Relaxed structures from a DFT study of HCHO adsorbed on amorphous Al2O3 with 7.2 OH per nm²

They can include metastable forms and reference structures, such as a clean host or a free molecule. Learned potentials proposed many of the starting structures, and made any amorphous part.

A slab (Al36CH16O62), relaxed in r2SCAN+rVV10 with the first 52 atoms held:
115
Lattice="10.3634 0 0 -0.0736 10.699 0 0 0 29" pbc="T T F"
H 0.559 4.656 5
H 9.607 0.713 5.199
H 5.632 10.403 5.731
O 0.467 5.129 5.829
O 9.748 10.666 5.761
H 9.216 6.821 6.071
O 5.081 10.394 6.52
H 5.85 3.325 6.611
H 1.074 0.032 6.696
O 8.667 6.339 6.703
O 9.895 2.857 6.856
O 7.309 9.059 6.923
O 7.394 1.112 7.008
O 5.21 2.731 7.013
O 2.407 3.369 7.13
Al 9.449 4.684 7.081
Al 1.776 5.05 7.104
O 2.843 6.349 7.106
Al 8.641 10.293 7.097
O 1.708 0.529 7.281
Al 1.059 2.227 7.485
Al 5.694 1.061 7.626
O 7.882 4.029 7.639
O 9.609 8.793 7.656
Al 8.473 2.212 7.85
Al 5.698 9.097 7.78
Al 8.071 7.673 7.858
O 3.776 9.044 8.201
Al 3.864 3.176 8.336
O 0.419 4.942 8.326
O 9.387 0.712 8.424
Al 3.141 7.388 8.432
O 4.031 1.361 8.509
O 6.329 7.542 8.528
Al 2.936 10.63 8.5
O 5.972 10.427 8.972
Al 6.879 4.149 9.114
O 0.801 2.328 9.245
O 5.134 4.168 9.174
Al 10.305 8.272 9.16
O 1.593 7.613 9.329
O 9.011 7.104 9.36
O 7.605 2.534 9.503
O 2.728 4.054 9.619
Al 0.226 0.58 9.739
O 4.096 6.629 9.674
Al 0.954 4.024 9.782
O 1.936 10.629 9.955
O 7.274 5.504 10.122
Al 5.875 6.843 10.183
O 9.971 9.604 10.252
Al 4.009 4.947 10.604
Al 5.897 10.12 10.643
Al 8.885 5.941 10.719
O 10.046 4.545 10.952
Al 8.031 1.816 11.082
Al 1.994 7.263 11.078
O 9.755 1.323 11.22
O 6.373 8.445 11.201
O 4.395 10.54 11.497
O 6.894 0.563 11.574
O 2.478 5.645 11.567
O 5.234 5.97 11.618
O 0.271 7.423 11.656
Al 2.56 10.392 11.682
O 4.524 3.55 11.752
Al 10.097 9.125 11.896
O 2.751 8.529 12.048
O 7.68 3.122 12.19
O 2.319 1.424 12.337
O 8.6 5.937 12.535
O 0.894 10.217 12.523
Al 0.417 1.196 12.716
Al 6.035 3.345 12.746
Al 3.509 2.588 12.835
Al 9.615 4.362 12.81
Al 7.067 8.48 12.885
Al 5.352 0.23 13.037
O 8.815 8.635 12.958
Al 2.264 5.349 13.309
Al 5.147 6.128 13.324
O 0.28 2.907 13.362
Al 9.964 7.02 13.431
O 5.102 1.915 13.504
O 0.543 5.487 13.523
H 1.225 3.258 13.649
O 2.622 3.729 13.799
O 6.623 9.986 13.781
O 6.038 4.692 13.888
O 3.503 6.554 13.873
O 6.484 7.145 13.851
Al 2.861 8.32 13.914
O 3.896 9.981 13.903
O 9.452 0.888 13.959
O 1.01 8.027 14.145
Al 7.609 5.635 14.301
O 8.654 4.137 14.373
Al 8.05 10.645 14.638
Al 9.183 2.502 14.841
O 8.941 6.798 14.942
H 3.908 10.018 14.877
H 0.899 8.235 15.081
O 7.612 1.566 15.34
H 8.664 7.654 15.334
H 6.73 1.903 15.506
O 3 8.582 15.688
O 8.47 9.434 15.813
O 7.042 5.479 16.236
H 3.25 7.834 16.23
O 10.032 2.553 16.347
H 0.568 2.876 16.38
H 9.024 9.707 16.546
H 8.845 4.745 16.788
C 7.829 5.056 17.064
H 7.503 4.964 18.109

A slab (Al36CH16O62), relaxed in r2SCAN+rVV10 with the first 52 atoms held:
115
Lattice="10.3634 0 0 -0.0736 10.699 0 0 0 29" pbc="T T F"
H 0.559 4.656 5
H 9.607 0.713 5.199
H 5.632 10.403 5.731
O 0.467 5.129 5.829
O 9.748 10.666 5.761
H 9.216 6.821 6.071
O 5.081 10.394 6.52
H 5.85 3.325 6.611
H 1.074 0.032 6.696
O 8.667 6.339 6.703
O 9.895 2.857 6.856
O 7.309 9.059 6.923
O 7.394 1.112 7.008
O 5.21 2.731 7.013
O 2.407 3.369 7.13
Al 9.449 4.684 7.081
Al 1.776 5.05 7.104
O 2.843 6.349 7.106
Al 8.641 10.293 7.097
O 1.708 0.529 7.281
Al 1.059 2.227 7.485
Al 5.694 1.061 7.626
O 7.882 4.029 7.639
O 9.609 8.793 7.656
Al 8.473 2.212 7.85
Al 5.698 9.097 7.78
Al 8.071 7.673 7.858
O 3.776 9.044 8.201
Al 3.864 3.176 8.336
O 0.419 4.942 8.326
O 9.387 0.712 8.424
Al 3.141 7.388 8.432
O 4.031 1.361 8.509
O 6.329 7.542 8.528
Al 2.936 10.63 8.5
O 5.972 10.427 8.972
Al 6.879 4.149 9.114
O 0.801 2.328 9.245
O 5.134 4.168 9.174
Al 10.305 8.272 9.16
O 1.593 7.613 9.329
O 9.011 7.104 9.36
O 7.605 2.534 9.503
O 2.728 4.054 9.619
Al 0.226 0.58 9.739
O 4.096 6.629 9.674
Al 0.954 4.024 9.782
O 1.936 10.629 9.955
O 7.274 5.504 10.122
Al 5.875 6.843 10.183
O 9.971 9.604 10.252
Al 4.009 4.947 10.604
Al 5.897 10.12 10.643
Al 8.885 5.942 10.719
O 10.045 4.544 10.951
Al 8.032 1.815 11.082
Al 1.993 7.262 11.078
O 9.755 1.322 11.22
O 6.373 8.445 11.201
O 4.395 10.54 11.497
O 6.893 0.563 11.574
O 2.478 5.644 11.567
O 5.234 5.969 11.617
O 0.27 7.422 11.655
Al 2.56 10.391 11.683
O 4.523 3.549 11.751
Al 10.097 9.124 11.896
O 2.75 8.528 12.048
O 7.68 3.122 12.19
O 2.319 1.424 12.338
O 8.6 5.936 12.535
O 0.893 10.216 12.523
Al 0.417 1.195 12.716
Al 6.035 3.345 12.745
Al 3.509 2.588 12.835
Al 9.613 4.362 12.809
Al 7.067 8.48 12.885
Al 5.351 0.229 13.037
O 8.814 8.634 12.958
Al 2.263 5.348 13.309
Al 5.146 6.127 13.324
O 0.279 2.906 13.362
Al 9.963 7.019 13.432
O 5.102 1.914 13.504
O 0.542 5.486 13.522
H 1.223 3.257 13.65
O 2.622 3.729 13.799
O 6.622 9.985 13.781
O 6.037 4.691 13.887
O 3.502 6.554 13.872
O 6.484 7.144 13.851
Al 2.86 8.319 13.914
O 3.894 9.98 13.902
O 9.452 0.887 13.959
O 1.009 8.025 14.145
Al 7.608 5.634 14.302
O 8.652 4.135 14.374
Al 8.049 10.643 14.638
Al 9.182 2.501 14.839
O 8.94 6.796 14.943
H 3.906 10.018 14.877
H 0.899 8.23 15.083
O 7.61 1.565 15.341
H 8.662 7.651 15.336
H 6.726 1.902 15.491
O 3 8.581 15.687
O 8.469 9.433 15.813
O 7.031 5.482 16.232
H 3.253 7.835 16.229
O 10.031 2.551 16.346
H 0.566 2.88 16.378
H 9.02 9.706 16.549
H 8.8 4.679 16.8
C 7.793 5.028 17.066
H 7.454 4.949 18.108

A slab (Al36CH16O62), relaxed in r2SCAN+rVV10 with the first 52 atoms held:
115
Lattice="10.3634 0 0 -0.0736 10.699 0 0 0 29" pbc="T T F"
H 0.559 4.656 5
H 9.607 0.713 5.199
H 5.632 10.403 5.731
O 0.467 5.129 5.829
O 9.748 10.666 5.761
H 9.216 6.821 6.071
O 5.081 10.394 6.52
H 5.85 3.325 6.611
H 1.074 0.032 6.696
O 8.667 6.339 6.703
O 9.895 2.857 6.856
O 7.309 9.059 6.923
O 7.394 1.112 7.008
O 5.21 2.731 7.013
O 2.407 3.369 7.13
Al 9.449 4.684 7.081
Al 1.776 5.05 7.104
O 2.843 6.349 7.106
Al 8.641 10.293 7.097
O 1.708 0.529 7.281
Al 1.059 2.227 7.485
Al 5.694 1.061 7.626
O 7.882 4.029 7.639
O 9.609 8.793 7.656
Al 8.473 2.212 7.85
Al 5.698 9.097 7.78
Al 8.071 7.673 7.858
O 3.776 9.044 8.201
Al 3.864 3.176 8.336
O 0.419 4.942 8.326
O 9.387 0.712 8.424
Al 3.141 7.388 8.432
O 4.031 1.361 8.509
O 6.329 7.542 8.528
Al 2.936 10.63 8.5
O 5.972 10.427 8.972
Al 6.879 4.149 9.114
O 0.801 2.328 9.245
O 5.134 4.168 9.174
Al 10.305 8.272 9.16
O 1.593 7.613 9.329
O 9.011 7.104 9.36
O 7.605 2.534 9.503
O 2.728 4.054 9.619
Al 0.226 0.58 9.739
O 4.096 6.629 9.674
Al 0.954 4.024 9.782
O 1.936 10.629 9.955
O 7.274 5.504 10.122
Al 5.875 6.843 10.183
O 9.971 9.604 10.252
Al 4.009 4.947 10.604
Al 5.896 10.123 10.642
Al 8.885 5.939 10.719
O 10.044 4.545 10.953
Al 8.03 1.821 11.087
Al 1.995 7.265 11.079
O 9.751 1.321 11.216
O 6.378 8.448 11.193
O 4.393 10.531 11.498
O 6.889 0.567 11.579
O 2.477 5.645 11.561
O 5.236 5.972 11.611
O 0.271 7.426 11.66
Al 2.557 10.393 11.688
O 4.529 3.559 11.758
Al 10.098 9.127 11.897
O 2.75 8.527 12.059
O 7.684 3.125 12.201
O 2.313 1.427 12.327
O 8.599 5.938 12.54
O 0.888 10.221 12.533
Al 0.407 1.201 12.717
Al 3.504 2.589 12.828
Al 6.037 3.335 12.768
Al 9.605 4.359 12.818
Al 7.069 8.484 12.87
Al 5.349 0.234 13.034
O 8.816 8.642 12.965
Al 2.263 5.339 13.301
Al 5.147 6.123 13.31
O 0.272 2.911 13.352
Al 9.967 7.018 13.431
O 5.086 1.911 13.496
O 0.545 5.491 13.521
H 1.211 3.253 13.656
O 2.622 3.727 13.794
O 6.475 7.156 13.839
O 6.611 9.978 13.781
O 9.425 0.895 13.947
O 6.043 4.699 13.893
O 3.504 6.543 13.864
Al 2.876 8.315 13.925
O 3.874 9.994 13.906
O 1.015 8.031 14.163
Al 7.614 5.633 14.318
O 8.659 4.145 14.404
Al 8.036 10.648 14.632
Al 9.185 2.506 14.869
O 8.94 6.805 14.941
H 3.861 10.118 14.868
H 0.812 8.393 15.033
O 7.609 1.561 15.331
H 8.678 7.664 15.33
O 3.116 8.545 15.69
O 8.424 9.433 15.829
H 6.889 1.837 15.897
O 6.88 5.692 16.209
H 6.217 7.601 16.174
O 10.139 2.429 16.298
H 2.86 7.825 16.265
H 0.319 3.176 16.546
H 8.977 9.719 16.559
C 6.347 6.658 16.721
H 5.984 6.581 17.755

A slab (Al36CH16O62), relaxed in r2SCAN+rVV10 with the first 52 atoms held:
115
Lattice="10.3634 0 0 -0.0736 10.699 0 0 0 29" pbc="T T F"
H 0.559 4.656 5
H 9.607 0.713 5.199
H 5.632 10.403 5.731
O 0.467 5.129 5.829
O 9.748 10.666 5.761
H 9.216 6.821 6.071
O 5.081 10.394 6.52
H 5.85 3.325 6.611
H 1.074 0.032 6.696
O 8.667 6.339 6.703
O 9.895 2.857 6.856
O 7.309 9.059 6.923
O 7.394 1.112 7.008
O 5.21 2.731 7.013
O 2.407 3.369 7.13
Al 9.449 4.684 7.081
Al 1.776 5.05 7.104
O 2.843 6.349 7.106
Al 8.641 10.293 7.097
O 1.708 0.529 7.281
Al 1.059 2.227 7.485
Al 5.694 1.061 7.626
O 7.882 4.029 7.639
O 9.609 8.793 7.656
Al 8.473 2.212 7.85
Al 5.698 9.097 7.78
Al 8.071 7.673 7.858
O 3.776 9.044 8.201
Al 3.864 3.176 8.336
O 0.419 4.942 8.326
O 9.387 0.712 8.424
Al 3.141 7.388 8.432
O 4.031 1.361 8.509
O 6.329 7.542 8.528
Al 2.936 10.63 8.5
O 5.972 10.427 8.972
Al 6.879 4.149 9.114
O 0.801 2.328 9.245
O 5.134 4.168 9.174
Al 10.305 8.272 9.16
O 1.593 7.613 9.329
O 9.011 7.104 9.36
O 7.605 2.534 9.503
O 2.728 4.054 9.619
Al 0.226 0.58 9.739
O 4.096 6.629 9.674
Al 0.954 4.024 9.782
O 1.936 10.629 9.955
O 7.274 5.504 10.122
Al 5.875 6.843 10.183
O 9.971 9.604 10.252
Al 4.009 4.947 10.604
Al 5.883 10.118 10.639
Al 8.893 5.939 10.707
O 10.058 4.55 10.958
Al 8.007 1.819 11.089
Al 1.985 7.263 11.085
O 9.735 1.324 11.21
O 6.374 8.449 11.192
O 4.38 10.538 11.484
O 6.875 0.56 11.571
O 2.469 5.641 11.565
O 5.234 5.969 11.62
O 0.265 7.415 11.666
Al 2.551 10.386 11.69
O 4.505 3.572 11.774
Al 10.094 9.114 11.894
O 2.736 8.526 12.065
O 7.625 3.116 12.191
O 2.296 1.422 12.323
O 8.615 5.927 12.518
O 0.874 10.219 12.536
Al 0.387 1.197 12.704
Al 3.484 2.582 12.824
Al 6.005 3.337 12.786
Al 9.681 4.38 12.815
Al 7.063 8.51 12.876
Al 5.34 0.242 13.024
O 8.817 8.617 12.964
O 0.285 2.911 13.333
Al 2.267 5.344 13.308
Al 5.127 6.142 13.326
O 5.061 1.915 13.497
Al 9.969 7.06 13.499
O 0.554 5.528 13.552
H 1.242 3.242 13.652
O 2.596 3.719 13.796
O 6.486 7.146 13.8
O 6.604 9.999 13.771
O 9.402 0.895 13.937
O 6.045 4.716 13.922
O 3.483 6.551 13.868
Al 2.853 8.323 13.943
O 3.875 10.01 13.882
Al 7.641 5.634 14.095
O 0.989 8.071 14.218
O 8.664 4.142 14.355
Al 8.016 10.645 14.666
Al 9.174 2.504 14.826
H 0.754 8.692 14.937
H 3.917 10.054 14.855
O 8.837 6.75 14.953
H 8.522 7.597 15.34
O 7.614 1.579 15.351
H 1.916 0.706 15.592
O 3.181 8.607 15.668
O 8.33 9.384 15.806
H 6.989 1.807 16.038
O 10.216 2.439 16.212
H 2.861 7.991 16.326
O 0.595 9.992 16.323
C 1.334 0.296 16.438
H 9.086 9.508 16.388
H 0.28 3.246 16.502
H 1.425 0.824 17.396

A slab (Al36CH16O62), relaxed in r2SCAN+rVV10 with the first 52 atoms held:
115
Lattice="10.3634 0 0 -0.0736 10.699 0 0 0 29" pbc="T T F"
H 0.559 4.656 5
H 9.607 0.713 5.199
H 5.632 10.403 5.731
O 0.467 5.129 5.829
O 9.748 10.666 5.761
H 9.216 6.821 6.071
O 5.081 10.394 6.52
H 5.85 3.325 6.611
H 1.074 0.032 6.696
O 8.667 6.339 6.703
O 9.895 2.857 6.856
O 7.309 9.059 6.923
O 7.394 1.112 7.008
O 5.21 2.731 7.013
O 2.407 3.369 7.13
Al 9.449 4.684 7.081
Al 1.776 5.05 7.104
O 2.843 6.349 7.106
Al 8.641 10.293 7.097
O 1.708 0.529 7.281
Al 1.059 2.227 7.485
Al 5.694 1.061 7.626
O 7.882 4.029 7.639
O 9.609 8.793 7.656
Al 8.473 2.212 7.85
Al 5.698 9.097 7.78
Al 8.071 7.673 7.858
O 3.776 9.044 8.201
Al 3.864 3.176 8.336
O 0.419 4.942 8.326
O 9.387 0.712 8.424
Al 3.141 7.388 8.432
O 4.031 1.361 8.509
O 6.329 7.542 8.528
Al 2.936 10.63 8.5
O 5.972 10.427 8.972
Al 6.879 4.149 9.114
O 0.801 2.328 9.245
O 5.134 4.168 9.174
Al 10.305 8.272 9.16
O 1.593 7.613 9.329
O 9.011 7.104 9.36
O 7.605 2.534 9.503
O 2.728 4.054 9.619
Al 0.226 0.58 9.739
O 4.096 6.629 9.674
Al 0.954 4.024 9.782
O 1.936 10.629 9.955
O 7.274 5.504 10.122
Al 5.875 6.843 10.183
O 9.971 9.604 10.252
Al 4.009 4.947 10.604
Al 5.918 10.126 10.641
Al 8.887 5.942 10.696
O 10.04 4.555 10.942
Al 8.044 1.816 11.085
Al 1.973 7.257 11.084
O 9.764 1.318 11.219
O 6.379 8.439 11.181
O 4.404 10.518 11.469
O 6.921 0.556 11.571
O 2.46 5.634 11.569
O 5.229 5.972 11.625
O 4.527 3.568 11.749
O 0.244 7.428 11.677
Al 2.566 10.387 11.715
Al 10.077 9.139 11.904
O 2.739 8.503 12.061
O 2.293 1.458 12.239
O 7.66 3.132 12.187
O 8.586 5.932 12.513
O 0.891 10.207 12.548
Al 0.434 1.188 12.739
Al 3.478 2.596 12.776
Al 6.017 3.332 12.765
Al 9.616 4.357 12.785
Al 7.031 8.49 12.865
Al 5.263 0.231 13.04
O 8.783 8.659 12.982
O 0.242 2.917 13.295
Al 2.244 5.342 13.314
Al 5.103 6.131 13.33
O 5.053 1.918 13.484
O 0.521 5.494 13.523
Al 9.948 7.029 13.465
H 1.148 3.256 13.626
O 2.625 3.723 13.797
O 6.465 7.135 13.813
O 6.516 9.967 13.767
O 3.637 10.143 13.791
O 9.353 0.893 13.875
O 6.032 4.702 13.915
O 3.464 6.554 13.88
Al 2.815 8.342 13.932
Al 7.621 5.628 14.104
O 0.959 8.034 14.198
O 8.632 4.131 14.368
H 3.341 10.522 14.636
Al 7.992 10.62 14.579
Al 9.128 2.481 14.795
O 8.835 6.741 14.939
H 2.118 2.239 15.107
H 0.765 8.427 15.058
O 1.715 1.355 15.153
O 7.579 1.531 15.329
H 8.551 7.595 15.329
O 3.083 8.637 15.653
O 8.478 9.405 15.732
H 6.79 1.822 15.787
O 10.235 2.401 16.137
H 0.36 0.394 16.287
C 0.799 1.401 16.274
H 2.988 7.897 16.252
H 8.4 9.583 16.669
H 1.381 1.562 17.189
